Relaxed structures: P63/mmc Na3Sb(10-10) on P63mc ZnO(10-10)

1 cell of Na3Sb(10-10) on 3 of ZnO(10-10), with [1-210] along [0001]; the film is strained by +2.9% and −1.8% in the plane and +0.3% along its normal. The learned potential PET-MAD placed the film on the substrate, for up to three pairs of terminations. DFT then relaxed up to 6 Å on each side of the interface, with the rest of the substrate held and the rest of the film rigid, and the same atoms of each slab alone.

The interface (30 Na, 48 O, 10 Sb and 48 Zn atoms), relaxed in r2SCAN+rVV10:
136
Lattice="0 5.2019 0 -9.6961 0 0 0 0 57.6" pbc="T T F"
O -8.083 3.217 6.673
O -4.851 3.217 6.673
O -1.619 3.217 6.673
Zn -8.087 5.027 6.997
Zn -4.855 5.027 6.997
Zn -1.623 5.027 6.997
Zn -6.467 2.608 7.475
Zn -3.235 2.608 7.475
Zn -0.003 2.608 7.475
O -6.471 0.644 7.602
O -3.239 0.644 7.602
O -0.007 0.644 7.602
O -6.465 3.235 9.431
O -3.233 3.235 9.431
O -0.001 3.235 9.431
Zn -6.465 5.194 9.504
Zn -3.233 5.194 9.504
Zn -0.001 5.194 9.504
Zn -8.081 2.624 10.349
Zn -4.849 2.624 10.349
Zn -1.617 2.624 10.349
O -8.081 0.644 10.381
O -4.849 0.644 10.381
O -1.617 0.644 10.381
Zn -8.08 0.002 12.235
Zn -4.848 0.002 12.235
Zn -1.616 0.002 12.235
O -8.08 3.228 12.235
O -4.848 3.228 12.235
O -1.616 3.228 12.235
O -6.464 0.627 13.168
O -3.232 0.627 13.168
O 0 0.627 13.168
Zn -6.464 2.603 13.168
Zn -3.232 2.603 13.168
Zn 0 2.603 13.168
Zn -6.464 0.002 15.034
Zn -3.232 0.002 15.034
Zn 0 0.002 15.034
O -6.464 3.228 15.034
O -3.232 3.228 15.034
O 0 3.228 15.034
O -8.08 0.627 15.967
O -4.848 0.627 15.967
O -1.616 0.627 15.967
Zn -8.08 2.603 15.967
Zn -4.848 2.603 15.967
Zn -1.616 2.603 15.967
Zn -8.08 0.002 17.833
Zn -4.848 0.002 17.833
Zn -1.616 0.002 17.833
O -8.08 3.228 17.833
O -4.848 3.228 17.833
O -1.616 3.228 17.833
O -6.464 0.627 18.766
O -3.232 0.627 18.766
O 0 0.627 18.766
Zn -6.464 2.603 18.766
Zn -3.232 2.603 18.766
Zn 0 2.603 18.766
Zn -6.464 0.002 20.632
Zn -3.232 0.002 20.632
Zn 0 0.002 20.632
O -6.464 3.228 20.632
O -3.232 3.228 20.632
O 0 3.228 20.632
O -8.08 0.627 21.565
O -4.848 0.627 21.565
O -1.616 0.627 21.565
Zn -8.08 2.603 21.565
Zn -4.848 2.603 21.565
Zn -1.616 2.603 21.565
O -8.106 3.224 23.426
O -4.819 3.224 23.425
Zn -8.116 5.194 23.412
Zn -4.81 5.194 23.412
Zn -1.614 5.175 23.419
O -1.613 3.194 23.478
O -6.463 0.647 24.225
Zn -6.462 2.609 24.312
O -3.21 0.6 24.371
O -0.019 0.599 24.374
Zn -9.669 2.572 24.401
Zn -3.255 2.572 24.399
Zn -6.461 0.014 26.044
O -6.46 3.241 26.148
Zn -9.695 5.155 26.242
Zn -3.227 5.155 26.238
O -9.618 3.166 26.329
O -3.301 3.167 26.326
Zn -1.613 2.507 26.924
O -8.072 0.551 27.09
O -4.85 0.55 27.087
O -1.614 0.618 27.234
Zn -7.932 2.5 27.261
Zn -4.986 2.501 27.26
Na -6.464 5.051 28.576
Na -3.221 0.737 29.022
Na -0.012 0.751 29.026
Sb -6.449 2.441 29.646
Sb -1.607 3.865 30.909
Na -8.296 3.976 31.374
Na -4.61 3.975 31.381
Na -1.604 1.309 32.457
Na -6.453 1.412 32.578
Na -9.689 4.001 34.203
Sb -6.45 3.999 34.208
Na -3.213 4 34.204
Na -8.061 1.4 35.735
Na -4.84 1.398 35.735
Sb -1.602 1.4 35.73
Na -6.451 4 37.268
Na -1.602 4.001 37.272
Na -9.689 1.4 38.804
Sb -6.45 1.398 38.809
Na -3.213 1.4 38.805
Na -8.061 4.001 40.336
Na -4.84 3.999 40.336
Sb -1.602 4 40.331
Na -6.451 1.399 41.869
Na -1.602 1.4 41.873
Na -9.689 4.001 43.405
Sb -6.45 3.999 43.41
Na -3.213 4 43.406
Na -8.061 1.4 44.937
Na -4.84 1.398 44.937
Sb -1.602 1.4 44.932
Na -1.594 4 46.435
Na -6.445 3.997 46.497
Na -0.002 1.401 47.95
Na -3.21 1.399 47.96
Sb -6.452 1.4 48.178
Na -8.132 4.002 49.417
Na -4.773 4.002 49.416
Sb -1.603 4.01 49.461
Na -1.583 1.41 50.984

The strained slab of P63/mmc Na3Sb(10-10) alone (30 Na and 10 Sb atoms), relaxed in r2SCAN+rVV10:
40
Lattice="0 5.2019 0 -9.6961 0 0 0 0 35.84" pbc="T T F"
Na -6.427 4.021 6.506
Sb -6.442 1.42 8.03
Na -9.611 1.414 8.076
Na -3.275 1.411 8.072
Sb -1.593 4.014 9.314
Na -8.044 4.011 9.534
Na -4.838 4.013 9.54
Na -1.593 1.409 10.993
Na -6.444 1.41 11.055
Na -9.681 4.013 12.552
Sb -6.443 4.011 12.557
Na -3.205 4.013 12.553
Na -8.053 1.413 14.084
Na -4.833 1.411 14.084
Sb -1.594 1.412 14.079
Na -6.443 4.012 15.617
Na -1.595 4.014 15.621
Na -9.681 1.412 17.153
Sb -6.443 1.411 17.159
Na -3.205 1.412 17.154
Na -8.053 4.013 18.685
Na -4.833 4.011 18.685
Sb -1.594 4.013 18.68
Na -6.443 1.411 20.218
Na -1.595 1.413 20.222
Na -9.681 4.013 21.754
Sb -6.443 4.011 21.76
Na -3.205 4.013 21.755
Na -8.053 1.413 23.286
Na -4.833 1.411 23.286
Sb -1.594 1.412 23.281
Na -6.437 4.01 24.846
Na -1.586 4.013 24.784
Na -9.691 1.413 26.299
Na -3.202 1.411 26.31
Sb -6.444 1.412 26.527
Na -8.124 4.014 27.766
Na -4.765 4.014 27.765
Sb -1.595 4.022 27.81
Na -1.575 1.422 29.334
